Relaxed structures from a DFT study of the reaction O-H* + SiMe3(NMe2) → O-SiMe3* + HNMe2 (first ligand exchange) on hydroxylated monoclinic ZrO2(-111), with 2.3 terminal OH, 2.3 bridging OH and 2.3 H2O per nm²

They can include metastable forms, forms that only their symmetry keeps from distorting, and reference structures, such as a clean host or a free molecule. Many lattices were held, and may come from another functional. Learned potentials proposed many of the starting structures, and made any amorphous part.

A slab (3 C, 32 H, 84 O, 1 Si and 36 Zr atoms), relaxed in r2SCAN+rVV10 with the first 54 atoms held:
156
Lattice="11.9703 0 0 -4.9808 11.1149 0 0 0 30" pbc="T T F"
H 5.86 0.413 6.001
H 0.212 4.119 6
H 6.529 7.819 6
H 2.756 1.686 6.136
H 9.077 5.382 6.142
H 3.428 9.094 6.138
O 3.111 2.58 6.241
H 2.304 3.185 6.204
O -2.541 6.278 6.242
H 8.622 6.88 6.203
O 3.781 9.988 6.242
H 2.974 10.592 6.203
O 6.649 0.411 6.551
O 0.999 4.117 6.552
O 7.317 7.815 6.551
H 7.423 2.475 6.791
H 1.771 6.178 6.793
H -3.879 9.885 6.791
O 7.936 3.178 7.227
O 2.284 6.882 7.227
O -3.366 10.587 7.227
O 10.723 0.509 7.805
O 5.073 4.215 7.805
O -0.578 7.92 7.805
O 4.259 0.51 7.94
O -1.391 4.214 7.941
O 4.928 7.92 7.941
Zr 9.599 2.321 8.351
Zr 3.822 2.596 8.441
Zr 3.948 6.026 8.35
Zr -1.828 6.301 8.441
Zr -1.702 9.731 8.35
Zr 4.492 10.006 8.441
O 8.315 0.715 8.514
O 2.665 4.42 8.515
O -2.986 8.125 8.513
Zr 6.312 0.16 8.611
O 1.773 2 8.566
Zr 0.662 3.865 8.612
O 8.094 5.705 8.568
Zr 6.982 7.569 8.611
O 2.442 9.41 8.565
Zr 0.514 0.441 8.912
Zr 6.833 4.146 8.912
Zr 1.183 7.851 8.912
O 5.869 2.146 9.228
O 0.219 5.851 9.228
O 6.539 9.556 9.228
O -0.573 2.288 9.497
O 5.747 5.994 9.497
O 0.096 9.698 9.497
O 8.567 3.174 9.825
O 2.917 6.88 9.825
O -2.733 10.584 9.825
O 3.777 2.91 10.49
O -1.876 6.611 10.497
O 4.45 10.321 10.492
O 6.68 0.198 10.881
O 1.025 3.913 10.875
O 7.349 7.614 10.881
O 6.544 4.047 11.049
O 0.89 7.746 11.05
O 0.22 0.333 11.054
Zr 5.52 2.046 11.397
Zr -0.134 5.751 11.399
Zr 6.188 9.451 11.399
O 4.248 0.461 11.634
O -1.41 4.164 11.626
O 4.915 7.859 11.611
Zr -0.252 2.349 11.663
Zr 6.063 6.06 11.666
Zr 0.409 9.758 11.666
Zr 8.59 3.565 11.846
Zr -2.712 10.978 11.843
O 9.748 1.729 11.886
O 4.097 5.448 11.874
Zr 2.939 7.268 11.85
O -1.567 9.15 11.852
Zr 8.47 0.139 12.078
Zr 2.818 3.859 12.075
Zr -2.831 7.562 12.089
O 1.796 1.874 12.438
O 8.094 5.575 12.454
O 2.451 9.27 12.45
O 7.313 2.004 12.61
O 1.662 5.711 12.616
O -3.99 9.406 12.624
O 4.566 2.997 12.975
O -1.09 6.692 12.994
O 5.191 10.304 12.998
O -0.212 2.796 13.67
O 6.103 6.51 13.716
O 0.424 10.13 13.696
O 8.916 3.645 13.994
O 3.297 7.33 14.012
O -2.36 11.04 13.978
O 8.124 0.059 14.239
O 2.479 3.766 14.237
O -3.183 7.469 14.259
O 0.171 0.229 14.622
Zr 1.498 1.755 14.584
Zr 7.832 5.475 14.601
Zr 2.181 9.18 14.592
Zr 7.668 2.041 14.848
Zr -3.608 9.492 14.839
O 5.667 1.47 14.949
O 6.567 3.897 14.91
Zr 2.039 5.743 14.866
O 0.938 7.608 14.922
Zr 4.516 3.304 15.016
O 0.033 5.194 14.992
Zr -1.121 7.019 15.039
Zr 5.199 10.746 15.032
Zr -1.264 3.611 15.146
Zr 5.064 7.301 15.212
O 6.421 8.922 15.229
Zr -0.613 11 15.177
O 9.71 1.718 15.529
O -1.561 9.056 15.523
O 4.083 5.41 15.575
O 3.273 1.712 15.66
O -2.387 5.401 15.717
O 3.949 9.119 15.688
O 0.371 2.693 16.269
O 6.735 6.336 16.306
O 1.075 10.147 16.281
H 0.901 3.372 16.726
O -3.538 10.455 16.724
H 1.59 10.867 16.693
O 7.319 1.725 16.918
O 1.703 5.438 16.932
H 6.991 10.788 17.127
H 11.02 0.913 17.195
H 5.991 2.591 17.245
O 5.169 3.184 17.211
O -0.358 7.01 17.238
O 6.002 11.059 17.161
H 0.448 6.397 17.26
H -0.001 7.904 17.341
H 5.506 4.066 17.416
H -2.944 10.116 17.401
H 8.104 1.72 17.475
H 2.508 5.433 17.46
H -3.048 8.106 17.45
Si 6.95 6.651 17.918
H 5.529 8.733 17.98
H 4.54 7.272 18.185
C 8.593 7.449 18.256
H -2.597 6.696 18.379
C 5.51 7.734 18.427
H 7.506 4.286 18.529
C 6.917 5.099 18.969
H 5.921 4.716 19.211
H -3.423 8.046 19.175
H 5.509 7.87 19.514
H 7.39 5.348 19.926

A slab (3 C, 32 H, 84 O, 1 Si and 36 Zr atoms), relaxed in r2SCAN+rVV10 with the first 54 atoms held:
156
Lattice="11.9703 0 0 -4.9808 11.1149 0 0 0 30" pbc="T T F"
H 5.86 0.413 6.001
H 0.212 4.119 6
H 6.529 7.819 6
H 2.756 1.686 6.136
H 9.077 5.382 6.142
H 3.428 9.094 6.138
O 3.111 2.58 6.241
H 2.304 3.185 6.204
O -2.541 6.278 6.242
H 8.622 6.88 6.203
O 3.781 9.988 6.242
H 2.974 10.592 6.203
O 6.649 0.411 6.551
O 0.999 4.117 6.552
O 7.317 7.815 6.551
H 7.423 2.475 6.791
H 1.771 6.178 6.792
H -3.879 9.885 6.791
O 7.936 3.178 7.227
O 2.284 6.882 7.227
O -3.366 10.587 7.227
O 10.723 0.509 7.805
O 5.073 4.215 7.805
O -0.578 7.92 7.805
O 4.259 0.51 7.94
O -1.391 4.214 7.941
O 4.928 7.92 7.941
Zr 9.599 2.321 8.351
Zr 3.822 2.596 8.441
Zr 3.948 6.026 8.35
Zr -1.828 6.301 8.441
Zr -1.702 9.731 8.35
Zr 4.492 10.006 8.441
O 8.315 0.715 8.514
O 2.665 4.42 8.515
O -2.986 8.125 8.513
Zr 6.312 0.16 8.612
O 1.773 2 8.566
Zr 0.662 3.864 8.612
O 8.094 5.704 8.568
Zr 6.982 7.569 8.612
O 2.442 9.41 8.565
Zr 0.514 0.441 8.912
Zr 6.834 4.146 8.912
Zr 1.183 7.85 8.912
O 5.869 2.146 9.228
O 0.219 5.851 9.228
O 6.539 9.556 9.228
O -0.573 2.288 9.497
O 5.747 5.994 9.497
O 0.096 9.698 9.497
O 8.567 3.174 9.825
O 2.917 6.88 9.825
O -2.733 10.584 9.825
O 3.779 2.902 10.491
O -1.875 6.607 10.492
O 4.442 10.316 10.498
O 6.68 0.203 10.88
O 1.024 3.904 10.879
O 7.345 7.612 10.876
O 0.22 0.335 11.05
O 0.892 7.748 11.05
O 6.542 4.037 11.053
Zr 5.526 2.04 11.399
Zr -0.135 5.748 11.401
Zr 6.182 9.456 11.399
O 4.248 0.454 11.631
O 4.914 7.867 11.639
Zr -0.26 2.348 11.669
O -1.404 4.162 11.651
Zr 6.067 6.052 11.66
Zr 0.413 9.76 11.661
Zr 2.937 7.264 11.844
Zr -2.71 10.97 11.844
O 9.735 1.737 11.851
Zr 8.587 3.553 11.854
O 4.093 5.436 11.861
O -1.558 9.148 11.855
Zr 8.465 0.154 12.097
Zr 2.822 3.849 12.071
Zr -2.831 7.562 12.074
O 1.784 1.862 12.442
O 8.114 5.566 12.444
O 2.455 9.276 12.448
O 7.311 1.996 12.631
O 1.66 5.704 12.609
O -3.99 9.411 12.611
O 4.548 2.942 12.988
O -1.086 6.699 12.984
O 5.226 10.405 12.994
O -0.247 2.717 13.7
O 6.09 6.451 13.678
O 0.442 10.164 13.696
O 8.928 3.62 14.024
O 3.268 7.332 13.995
O -2.371 11.025 13.995
O 2.473 3.757 14.233
O -3.178 7.462 14.233
O 8.105 0.054 14.274
Zr 1.511 1.757 14.58
Zr 7.822 5.468 14.581
Zr 2.181 9.165 14.584
O 6.533 3.917 14.8
O 0.263 0.187 14.932
Zr 7.69 2.061 14.911
Zr 2.022 5.738 14.855
O 0.913 7.601 14.891
Zr -3.622 9.44 14.858
Zr 4.515 3.315 15.022
O 0.015 5.178 14.977
Zr -1.136 7.012 15.029
O 6.344 8.883 14.969
Zr 5.194 10.716 15.038
O 5.71 1.477 15.114
Zr -1.262 3.584 15.201
Zr 5.052 7.298 15.157
Zr -0.6 10.997 15.175
O 9.758 1.643 15.515
O 4.067 5.402 15.529
O -1.576 9.103 15.549
O 3.27 1.688 15.684
O -2.387 5.416 15.691
O 3.928 9.099 15.709
O 0.463 2.728 16.254
O 6.712 6.418 16.275
O 1.04 10.045 16.304
H 0.964 3.438 16.698
H 7.232 7.126 16.702
O 1.689 5.493 16.924
O -3.958 9.117 16.922
H 1.582 10.628 16.852
O 7.538 2.407 16.963
H 6.095 3.034 17.185
O 5.188 3.487 17.189
O -0.405 7.058 17.229
O 5.933 10.658 17.242
H 5.392 4.432 17.267
H 0.395 6.442 17.271
H -0.033 7.952 17.29
H 6.741 10.044 17.26
H 11.273 0.429 17.389
H 2.481 5.495 17.472
H -3.163 9.111 17.466
H 10.7 2.59 17.853
H 9.878 4.184 17.856
Si 8.259 2.412 18.441
C 9.952 3.206 18.357
H 3.863 11.102 18.403
C 8.325 0.664 19.087
H 7.307 0.289 19.244
H 7.177 4.497 19.256
H 10.34 3.416 19.36
C 7.239 3.46 19.606
H 6.219 3.084 19.722
H 8.838 0.605 20.053
H 7.704 3.479 20.597

A slab (3 C, 32 H, 84 O, 1 Si and 36 Zr atoms), relaxed in r2SCAN+rVV10 with the first 54 atoms held:
156
Lattice="11.9703 0 0 -4.9808 11.1149 0 0 0 30" pbc="T T F"
H 5.86 0.413 6.001
H 0.212 4.119 6
H 6.529 7.819 6
H 2.756 1.686 6.136
H 9.077 5.382 6.142
H 3.428 9.094 6.138
O 3.111 2.58 6.241
H 2.304 3.185 6.204
O -2.541 6.278 6.242
H 8.622 6.88 6.203
O 3.781 9.988 6.242
H 2.974 10.592 6.203
O 6.649 0.411 6.551
O 0.999 4.117 6.552
O 7.317 7.815 6.551
H 7.423 2.475 6.791
H 1.771 6.178 6.793
H -3.879 9.885 6.791
O 7.936 3.178 7.227
O 2.284 6.882 7.227
O -3.366 10.587 7.227
O 10.723 0.509 7.805
O 5.073 4.215 7.805
O -0.578 7.92 7.805
O 4.259 0.51 7.94
O -1.391 4.214 7.941
O 4.928 7.92 7.941
Zr 9.599 2.321 8.351
Zr 3.822 2.596 8.441
Zr 3.948 6.026 8.35
Zr -1.828 6.301 8.441
Zr -1.702 9.731 8.35
Zr 4.492 10.006 8.441
O 8.315 0.715 8.514
O 2.665 4.42 8.515
O -2.986 8.125 8.513
Zr 6.312 0.16 8.611
O 1.773 2 8.566
Zr 0.662 3.865 8.612
O 8.094 5.705 8.568
Zr 6.982 7.569 8.611
O 2.442 9.41 8.565
Zr 0.514 0.441 8.912
Zr 6.833 4.146 8.912
Zr 1.183 7.851 8.912
O 5.869 2.146 9.228
O 0.219 5.851 9.228
O 6.539 9.556 9.228
O -0.573 2.288 9.497
O 5.747 5.994 9.497
O 0.096 9.698 9.497
O 8.567 3.174 9.825
O 2.917 6.88 9.825
O -2.733 10.584 9.825
O 3.772 2.89 10.493
O -1.877 6.6 10.502
O 4.439 10.3 10.495
O 6.675 0.196 10.879
O 1.022 3.906 10.881
O 7.344 7.61 10.881
O 0.221 0.332 11.049
O 6.542 4.039 11.049
O 0.892 7.745 11.05
Zr 5.521 2.042 11.401
Zr -0.14 5.751 11.411
Zr 6.187 9.453 11.401
O 4.254 0.457 11.668
Zr -0.256 2.343 11.662
O -1.401 4.162 11.668
Zr 6.064 6.051 11.657
O 4.917 7.869 11.661
Zr 0.414 9.754 11.666
O 9.734 1.734 11.837
Zr 8.59 3.553 11.847
O 4.084 5.443 11.838
Zr 2.936 7.266 11.846
O -1.565 9.146 11.836
Zr -2.71 10.965 11.847
Zr 8.469 0.143 12.082
Zr 2.824 3.852 12.073
Zr -2.828 7.561 12.091
O 1.789 1.858 12.445
O 8.109 5.564 12.448
O 2.451 9.27 12.461
O 7.31 1.994 12.613
O 1.66 5.704 12.617
O -3.99 9.407 12.614
O 4.573 3.007 12.982
O -1.075 6.721 13.01
O 5.237 10.413 12.986
O -0.256 2.681 13.693
O 6.067 6.404 13.686
O 0.406 10.079 13.705
O 8.91 3.604 14.003
O 3.245 7.315 14.005
O -2.388 11.016 14.004
O 8.116 0.041 14.244
O 2.472 3.738 14.232
O -3.188 7.453 14.247
Zr 1.502 1.745 14.587
Zr 7.818 5.459 14.581
Zr 2.158 9.16 14.615
O 0.244 0.185 14.937
Zr 7.671 2.025 14.867
O 6.567 3.894 14.945
O 0.015 5.156 14.932
Zr 2.022 5.718 14.85
Zr -3.631 9.435 14.863
O 5.661 1.471 14.95
Zr 4.515 3.293 15.031
O 0.92 7.578 15.029
O 6.329 8.878 14.954
Zr 5.182 10.71 15.035
Zr -1.124 7.005 15.073
Zr -1.272 3.574 15.167
Zr 5.04 7.286 15.157
Zr -0.603 10.982 15.182
O 4.069 5.385 15.548
O 9.718 1.676 15.559
O -1.593 9.083 15.565
O 3.264 1.681 15.699
O -2.402 5.393 15.68
O 3.931 9.095 15.695
O 0.424 2.726 16.264
O 6.72 6.446 16.276
O 1.097 10.183 16.265
H 0.95 3.448 16.662
H 7.219 7.191 16.662
H 1.606 10.904 16.682
O 7.324 1.762 16.932
O 1.69 5.331 16.91
O -3.996 9.182 16.924
O 5.217 3.314 17.249
H 0.435 6.233 17.199
O 5.878 10.721 17.245
H 11.212 0.503 17.344
H 6.023 2.706 17.283
H 5.581 4.208 17.332
O -0.486 6.659 17.301
H 6.689 10.117 17.276
H 2.492 5.373 17.442
H 8.12 1.754 17.475
H -3.205 9.192 17.473
H 9.334 4.277 17.956
H -0.961 3.686 18.171
H 8.603 7.174 18.433
C -1.742 4.338 18.584
Si -1.151 6.107 18.738
C -2.574 7.208 19.184
H -2.252 8.247 19.304
H 9.975 3.932 19.569
H 1.02 5.516 19.763
C 0.202 6.198 20.013
H -3.012 6.889 20.135
H 0.613 7.21 20.073
H -0.167 5.923 21.006
